Relaxed structures: amorphous Si67B19Al8Ca6 oxynitride with 55% N

A learned potential made each cell by melting and quenching, and DFT then relaxed it at 0 K.

A cell of the glass, with its volume free (Al3B8Ca2N31O26Si27), relaxed in r2SCAN+rVV10:
97
Lattice="10.3481 0 0 0 10.3481 0 0 0 10.3481" pbc="T T T"
N 4.624 3.21 0.03
O 1.3 6.813 0.133
N 9.024 1.802 0.25
Si 10.316 6.037 0.535
O 6.485 6.064 0.646
O 7.616 9.652 0.574
Al 8.591 3.487 0.83
Si 6.06 9.219 0.76
N 5.244 0.372 0.956
N 1.752 2.309 1.025
Si 8.727 0.4 1.122
Al 5.921 4.259 1.06
N 10.106 4.486 1.192
O 10.01 9.717 1.205
O 9.491 7.183 1.409
Si 3.26 3.035 1.468
Si 0.864 3.485 1.983
O 7.303 3.709 2.083
N 5.721 8.19 2.101
Si 6.043 6.476 2.239
N 2.386 4.269 2.34
N 4.853 5.253 2.283
Si 9.953 8.456 2.292
Si 4.789 0.646 2.591
O 8.388 0.968 2.555
N 4.087 2.182 2.715
O 1.173 8.37 2.722
O 0.003 2.711 3.165
N 7.348 6.077 3.174
Si 3.482 5.205 3.307
N 3.897 9.552 3.321
B 5.161 8.667 3.364
N 8.865 8.761 3.545
O 6.048 0.644 3.623
O 3.064 6.778 3.553
Si 2.515 8.303 3.594
Si 9.154 1.755 3.743
Si 7.581 4.379 3.871
Al 7.528 7.63 4.125
Si 3.795 2.529 4.438
N 7.861 2.622 4.434
N 5.796 8.221 4.514
O 9.774 0.52 4.631
B 9.483 9.514 4.628
N 3.698 4.266 4.776
N 2.722 1.222 4.877
Si 6.589 1.552 4.921
N 8.882 5.032 4.866
B 3.377 10.111 4.894
N 2.352 8.947 5.126
N 5.245 2.451 5.366
N 6.52 4.918 5.353
B 7.711 5.655 5.604
N 9.962 8.7 5.721
B 5.319 8.804 5.709
N 4.543 10.021 5.787
Si 5.151 4.087 5.855
N 7.986 7.102 5.985
B 9.471 7.408 6.049
O 7.166 0.567 6.105
B 2.1 1.321 6.133
Si 9.827 4.862 6.229
Si 1.172 8.986 6.34
O 0.796 3.961 6.36
O 10.317 6.424 6.483
O 1.318 0.254 6.733
N 5.609 8.405 7.079
N 2.426 2.09 7.301
O 8.714 4.574 7.422
Si 7.195 7.865 7.421
O 4.997 4.111 7.514
Si 4.775 9.895 7.48
Si 7.477 0.337 7.712
Si 1.533 3.475 7.766
O 1.169 8.301 7.784
O 8.687 1.381 8.031
N 8.058 9.14 8.059
O 3.281 9.652 8.08
Si 2.244 0.62 8.313
N 7.043 6.461 8.433
N 5.729 0.661 8.482
N 2.486 4.557 8.585
O 0.213 3.121 8.703
Ca 2.541 6.914 8.744
Si 8.2 5.248 8.79
Si 4.086 4.313 8.854
Si 9.843 1.733 9.119
N 0.861 0.674 9.39
O 4.539 5.848 9.392
Ca 9.986 8.589 9.388
O 9.433 6.07 9.468
Si 5.892 6.711 9.609
N 3.139 1.104 9.736
O 7.586 4.141 9.838
Si 4.806 1.301 9.877
O 5.551 8.276 9.858
B 1.85 1.352 10.334

A cell of the glass, with its volume free (Al3B8Ca3N33O26Si28), relaxed in r2SCAN+rVV10:
101
Lattice="10.7494 0 0 0 10.7494 0 0 0 10.7494" pbc="T T T"
Si 0.633 2.994 0
O 3.781 0.31 0.126
N 0.311 1.283 0.11
Si 0.542 8.561 0.162
B 2.014 6.532 0.304
B 7.479 2.705 0.45
Si 3.223 9.555 0.417
O 6.345 7.101 0.545
Si 7.932 4.878 0.58
N 3.085 6.336 1.039
N 1.657 9.481 1.039
O 8.911 0.061 1.102
O 10.033 8.444 1.129
N 8.551 3.285 1.28
Si 8.609 9.206 1.341
O 4.165 8.793 1.478
Al 1.023 0.362 1.627
O 0.476 3.397 1.691
O 2.408 1.403 1.989
N 7.767 5.697 2.096
Si 6.973 7.213 2.074
Si 4.03 7.303 2.134
Si 9.689 3.184 2.524
Ca 2.499 4.416 2.54
N 7.792 8.578 2.625
N 5.553 7.204 2.978
O 5.208 4.604 3.449
B 8.268 5.322 3.361
O 0.744 10.645 3.448
Si 2.992 1.474 3.472
O 4.425 2.216 3.526
N 9.506 4.595 3.56
N 9.599 1.92 3.711
N 3.411 6.661 3.665
O 1.049 5.863 3.795
Si 4.992 6.111 4.133
O 3.248 10.721 4.111
O 7.041 0.833 4.259
N 1.807 2.466 4.276
Ca 6.626 9.517 4.441
Al 0.317 1.321 4.529
Si 4.855 3.405 4.514
O 7.559 5.77 4.457
Si 2.077 6.864 4.616
Si 10.545 5.257 4.7
Si 1.814 10.124 4.654
Si 8.328 1.524 4.841
N 1.834 8.515 5.042
N 3.471 4.284 5.294
O 10.065 6.642 5.42
O 8.121 2.875 5.73
Si 2.066 3.403 5.664
N 5.399 6.12 5.834
N 1.227 0.36 5.906
O 9.079 0.522 6.024
N 5.675 3.366 5.967
N 0.595 4.35 5.987
Si 7.113 5.923 6.011
N 2.026 6.631 6.342
B 1.899 8.065 6.432
Si 4.663 4.677 6.53
O 7.927 7.216 6.509
B 7.027 3.273 6.61
Si 9.5 7.27 6.844
O 7.478 4.712 7
N 7.049 9.765 7.062
N 2.429 2.616 7.162
Si 1.008 5.562 7.222
Si 1.679 1.114 7.319
N 9.787 8.899 7.31
Si 8.624 10.299 7.319
N 1.622 8.815 7.615
O 7.096 2.551 7.849
Ca 9.288 3.172 7.906
B 6.68 8.733 7.856
N 10.333 6.219 7.963
B 0.276 9.033 8.015
O 4.242 4.51 8.08
O 0.301 1.387 8.17
O 1.847 4.914 8.421
Si 2.874 3.647 8.53
O 2.573 0.305 8.554
N 6.408 7.702 8.626
B 2.159 9.469 8.82
N 8.924 0.313 8.924
O 4.534 2.111 9.043
Al 6.218 2.583 9.35
N 0.51 9.597 9.405
Si 10.536 0.49 9.469
Si 10.181 5.786 9.7
O 3.094 8.899 9.66
Si 3.321 1.399 9.796
N 10.466 4.122 9.886
N 2.349 2.846 10.024
Si 7.283 7.549 10.024
N 8.579 6.195 10.229
Si 7.98 0.088 10.408
N 0.817 6.867 10.463
N 7.797 9.119 10.549
N 7.025 1.45 10.609
N 6.797 3.866 10.555

A cell of the glass, with its volume free (Al4B7Ca2N31O26Si27), relaxed in r2SCAN+rVV10:
97
Lattice="10.4977 0 0 0 10.4977 0 0 0 10.4977" pbc="T T T"
Si 2.553 10.32 0.001
O 9.946 10.453 0.016
N 4.197 9.501 0.132
N 2.272 3.78 0.216
Si 3.256 5.148 0.322
Si 6.133 4.561 0.417
O 5.608 3.172 1.112
O 10.434 8.174 1.257
Al 7.36 9.931 1.28
O 9.949 1.925 1.404
B 6.242 7.136 1.448
N 6.143 8.467 1.369
B 4.773 9.019 1.435
N 2.167 0.279 1.541
N 6.17 5.835 1.576
Al 1.74 4.139 1.973
N 3.396 5.172 2.022
N 0.649 5.588 2.105
N 7.01 0.958 2.267
Si 5.81 2.104 2.294
Si 0.303 7.19 2.531
Ca 0.219 10.286 2.475
O 4.333 1.525 2.649
O 8.587 9.659 2.594
Si 3.355 0.239 2.689
N 4.108 9.187 2.661
B 9.889 5.244 2.762
Si 10.036 2.663 2.876
N 9.167 4.059 2.887
O 1.15 2.916 3.034
B 3.782 5.888 3.049
Ca 7.302 5.056 3.447
N 9.393 6.544 3.359
N 1.282 8.225 3.544
Si 7.987 0.366 3.625
O 6.16 3.038 3.612
N 9.591 1.391 3.994
Al 3.168 8.315 3.965
N 3.953 6.624 4.174
O 2.908 0.1 4.31
O 4.288 4.198 4.823
Si 5.4 3.049 5.037
Si 9.128 6.667 5.036
N 7.24 10.395 5.005
O 7.952 7.738 5.112
Si 0.85 8.557 5.164
O 0.359 10.059 5.409
Si 0.075 1.19 5.451
O 8.57 5.178 5.506
Si 3.786 5.564 5.556
Si 3.14 1.003 5.707
N 1.71 2 5.76
N 4.679 1.766 5.908
N 2.135 5.203 5.873
N 10.496 7.237 5.876
Si 7.23 9.007 5.86
N 2.365 8.142 6.003
N 6.588 3.383 6.19
O 5.792 8.177 6.24
Si 1.776 3.606 6.564
Si 1.433 6.606 6.553
O 9.737 1.462 6.808
Si 7.71 4.547 6.786
O 3.213 10.311 6.832
O 0.213 3.865 6.862
B 3.083 8.977 6.996
N 4.534 5.834 7.07
Si 5.855 2.136 7.227
O 7.126 5.96 7.34
Si 5.835 6.933 7.331
O 7.991 9.074 7.334
Si 9.894 2.782 7.768
O 6.645 0.936 7.967
N 2.63 3.53 8.033
N 8.484 3.65 7.972
O 1.408 6.726 8.166
N 3.579 8.386 8.236
Al 4.272 4.36 8.26
O 5.268 2.978 8.443
N 6.167 7.827 8.845
Si 7.699 8.758 8.884
B 7.34 0.872 9.195
N 0.246 2.384 9.229
Si 2.291 7.653 9.165
B 7.941 3.431 9.312
Si 4.876 8.807 9.259
Si 1.975 2.697 9.413
O 2.622 1.156 9.547
O 9.134 8.167 9.477
N 8.138 1.945 9.725
N 1.485 9.022 9.772
N 7.271 10.086 9.884
N 7.463 4.47 10.04
O 4.683 4.971 9.975
Si 9.69 1.59 10.348
O 2.826 6.648 10.316
Si 10.349 8.893 10.29

A cell of the glass, with its volume free (Al3B8Ca3N33O26Si28), relaxed in r2SCAN+rVV10:
101
Lattice="10.5317 0 0 0 10.5317 0 0 0 10.5317" pbc="T T T"
Si 0.746 0.42 0.19
N 7.752 7.948 0.211
N 5.893 1.832 0.263
Si 4.162 1.949 0.297
Si 5.822 0.112 0.403
N 1.637 4.241 0.364
Si 0.217 5.255 0.414
N 4.123 0.226 0.545
O 0.84 6.704 0.637
Si 0.972 8.253 1.022
N 2.696 8.46 1.178
Si 7.938 4.34 1.302
N 6.531 5.208 1.442
O 3.756 3.002 1.459
O 9.535 4.892 1.489
O 5.319 7.975 1.486
Si 2.9 4.404 1.569
N 4.05 5.708 1.633
Si 3.041 10.073 1.64
N 1.586 0.513 1.659
Si 6.999 8.394 1.661
O 6.728 10.108 1.668
Si 3.806 7.393 1.941
B 5.516 5.504 2.335
O 0.132 8.627 2.289
O 7.97 3.239 2.5
O 0.166 2.522 2.633
O 2.09 4.379 2.975
N 7.696 7.818 3.025
Si 1.068 1.32 3.144
O 3.707 10.32 3.082
Al 9.475 3.465 3.437
Ca 6.888 1.474 3.52
O 3.362 7.59 3.492
N 5.695 5.909 3.771
Ca 9.685 8.126 4.106
O 0.244 0.291 4.172
N 2.362 1.879 4.167
Si 6.653 7.307 4.174
O 9.883 4.971 4.311
Si 2.469 3.63 4.372
Si 3.529 0.583 4.516
O 8.934 2.154 4.534
O 5.553 8.499 4.551
O 3.991 4.117 4.693
N 4.971 1.286 4.924
Si 3.96 8.216 4.864
N 8.335 10.088 4.973
Si 9.536 0.769 5.135
B 0.308 5.314 5.193
Si 4.812 5.44 5.165
N 1.435 4.448 5.522
N 3.127 9.64 5.459
O 7.511 7.038 5.599
O 0.194 6.641 5.834
B 7.352 9.907 5.832
N 3.968 6.816 5.897
O 6.986 2.086 6.312
Si 5.637 1.116 6.411
N 5.893 5.102 6.525
N 6.354 10.087 6.714
N 9.762 1.133 6.796
B 0.94 7.207 6.916
Si 6.972 6.39 7.009
Si 2.474 9.623 7.087
Si 8.35 2.016 7.23
O 3.508 4.021 7.21
Si 1.938 4.582 7.162
N 0.927 8.752 7.229
O 8.838 3.511 7.539
N 2.27 0.709 7.642
N 1.891 6.319 7.57
Si 3.492 7.004 7.573
O 4.693 1.227 7.784
Al 0.668 1.682 7.799
Si 4.896 4.568 7.798
O 6.249 7.558 7.89
N 3.669 8.665 7.97
Al 5.484 9.114 8.001
N 1.138 3.463 8.104
N 8.04 5.846 8.235
B 3.374 1.412 8.255
O 9.916 7.465 8.512
O 4.336 5.938 8.585
Si 10.329 8.996 8.617
N 7.646 1.484 8.701
O 5.738 3.683 8.842
B 9.287 6.35 8.796
N 8.661 9.604 8.827
B 7.649 0.093 8.876
Si 8.691 4.375 8.878
N 3.216 2.282 9.46
N 9.973 5.274 9.456
N 6.481 9.861 9.518
Si 6.761 2.636 9.63
Si 1.633 3.029 9.671
N 0.469 1.701 9.752
B 7.737 8.899 9.765
Ca 6.004 6.435 10.137
N 7.955 3.668 10.221
N 0.542 9.376 10.175

A cell of the glass, with its volume free (Al3B8Ca2N31O26Si27), relaxed in r2SCAN+rVV10:
97
Lattice="10.4525 0 0 0 10.4525 0 0 0 10.4525" pbc="T T T"
O 6.439 0.727 0.078
Si 3.632 3.959 0.101
Si 5.89 2.218 0.243
B 9.144 8.214 0.474
Si 8.957 5.478 0.745
O 2.346 4.72 0.818
N 8.369 9.469 0.773
O 4.183 7.911 0.879
N 4.746 4.881 1.123
O 7.351 5.202 1.114
Si 0.983 0.846 1.265
O 1.479 2.411 1.335
O 9.805 4.212 1.258
N 9.168 7.107 1.418
N 9.763 1.43 1.645
N 6.267 2.709 1.892
Si 6.183 4.426 1.918
Si 8.661 0.189 1.987
Si 0.017 2.961 1.972
Si 3.326 5.219 2.031
B 4.192 7.615 2.225
N 1.798 0.099 2.681
N 3.092 6.724 2.691
O 4.382 1.213 2.932
N 7.297 0.404 3.025
O 5.197 8.001 2.997
O 9.628 9.788 3.033
Si 5.986 1.501 3.15
O 3.293 4.031 3.144
Si 9.243 7.266 3.151
O 6.286 5.006 3.449
N 0.537 7.721 3.473
Si 0.692 9.459 3.497
N 0.412 3.468 3.563
N 9.052 5.599 3.599
Si 3.021 0.892 3.807
Si 1.968 6.899 3.976
N 8.007 8.102 4.032
Si 2.038 3.69 4.079
Si 7.667 4.847 4.315
O 8.036 3.27 4.404
Si 7.758 9.79 4.371
Si 10.303 4.842 4.455
Al 6.12 7.793 4.462
N 1.561 5.339 4.693
N 2.5 2.249 4.87
O 5.974 1.538 4.965
N 3.651 10.33 5.039
N 0.966 9.846 5.117
N 2.819 7.711 5.207
N 6.365 9.423 5.341
N 8.677 0.369 5.479
Al 7.763 2.039 5.613
N 5.221 6.727 5.729
Si 2.463 9.269 5.722
Si 5.202 0.087 5.756
N 7.476 5.607 5.835
B 3.776 6.798 5.93
Si 10.264 0.174 6.115
N 10.011 5.204 6.11
B 6.139 5.845 6.416
O 0.327 1.658 6.502
Si 1.826 2.262 6.502
B 8.775 5.852 6.467
Si 1.31 5.405 6.751
N 3.097 5.944 6.848
O 1.646 3.8 6.904
O 7.634 2.919 7.105
Ca 8.021 9.048 7.191
O 2.496 9.577 7.311
O 8.804 6.905 7.388
O 10.27 9.685 7.418
N 4.814 10.361 7.454
B 3.345 0.177 7.569
O 5.183 2.572 7.631
N 2.804 1.52 7.729
N 5.805 5.16 7.684
Si 6.464 3.506 8.009
Si 4.097 5.531 8.138
O 0.831 6.275 8.091
B 5.215 9.451 8.546
Si 3.872 2.551 8.575
Si 9.828 6.68 8.745
O 8.562 0.266 8.932
N 3.444 4.189 8.897
N 6.505 8.951 8.962
Al 10.166 9.912 9.16
O 4.34 6.723 9.276
O 4.096 9.09 9.31
O 6.639 3.276 9.64
N 8.923 5.559 9.554
Ca 6.757 6.519 9.602
N 9.72 8.164 9.604
Si 7.427 10.055 9.885
B 4.138 7.913 9.992
O 0.902 0.047 10.332
N 4.207 2.317 10.298

A cell of the glass, with its volume free (Al4B8Ca2N32O26Si27), relaxed in r2SCAN+rVV10:
99
Lattice="10.5161 0 0 0 10.5161 0 0 0 10.5161" pbc="T T T"
N 3.648 3.677 0.018
N 5.282 1.187 0.146
N 2.694 6.645 0.345
Al 4.598 7.321 0.33
N 0.468 10.134 0.288
N 7.278 5.255 0.417
Si 4.893 10.105 0.723
Si 6.864 0.914 0.869
Si 10.425 4.084 0.899
N 2.088 1.402 1.012
B 8.404 5.518 0.982
O 1.474 4.108 1.23
Si 2.702 2.997 1.271
O 9.866 2.696 1.409
N 9.629 5.465 1.593
O 7.357 2.192 1.744
B 2.489 6.276 1.731
O 3.633 9.954 1.727
N 6.366 10.024 1.71
Si 10.398 9.874 1.895
N 5.176 7.676 2.09
Ca 5.645 4.438 2.196
N 9.751 8.297 2.215
Si 2.489 0.374 2.381
Si 8.838 2.017 2.427
Si 10.372 6.702 2.536
N 3.689 3.119 2.571
N 3.613 5.888 2.601
N 9.325 0.434 2.711
N 1.462 6.353 2.726
O 1.257 9.935 2.817
B 4.157 7.221 2.948
Si 6.114 8.845 2.973
B 2.528 5.904 3.642
N 7.326 7.748 3.68
O 5.615 1.698 3.76
O 8.771 2.901 3.784
Si 8.961 8.152 3.757
Si 4.103 2.315 3.908
O 7.506 4.864 3.872
O 3.486 7.922 3.913
N 3.011 0.865 4
O 9.765 6.707 4.08
N 5.479 9.636 4.432
Al 9.44 0.322 4.589
B 8.078 3.788 4.562
O 5.422 5.949 4.628
Si 7.058 6.311 4.676
Si 6.184 0.608 4.884
O 2.757 5.611 4.947
O 9.542 9.103 4.932
Al 3.695 9.347 4.857
O 0.517 3.916 5.146
N 7.837 0.796 5.212
N 0.359 1.316 5.219
B 0.389 2.695 5.181
N 4.293 3.404 5.291
Si 1.946 0.704 5.416
Si 4.255 5.093 5.447
N 7.93 3.557 6.015
N 2.167 9.633 6.018
N 7.942 6.366 6.084
Ca 10.164 7.322 6.347
N 5.808 1.434 6.404
N 2.805 1.632 6.525
Si 7.504 1.907 6.459
Si 4.394 2.312 6.647
Si 8.179 4.996 7.018
O 4.582 5.461 6.987
O 9.841 5.077 7.508
O 4.114 9.557 7.606
O 5.868 7.639 7.805
Si 2.471 9.635 7.781
O 8.234 1.541 7.874
Si 2.429 1.977 8.134
Si 5.626 6.069 8.098
O 1.15 2.984 8.184
N 4.073 2.625 8.301
N 7.078 5.14 8.346
O 6.656 10.026 8.328
Si 0.473 4.416 8.506
N 1.585 8.368 8.503
Si 5.397 9.043 8.467
O 9.261 9.593 8.452
Si 8.078 0.15 8.725
N 1.82 5.45 8.841
N 2.067 0.515 8.973
Si 1.505 7.014 9.539
Al 0.015 8.988 9.461
N 4.768 5.963 9.561
B 6.902 4.6 9.697
Si 4.855 2.629 9.807
O 6.296 3.374 9.847
O 10.103 4.164 9.843
Si 3.277 5.192 9.817
O 10.51 7.288 10.065
N 4.839 8.913 10.053
O 8.033 0.588 10.296
B 1.512 0.525 10.41
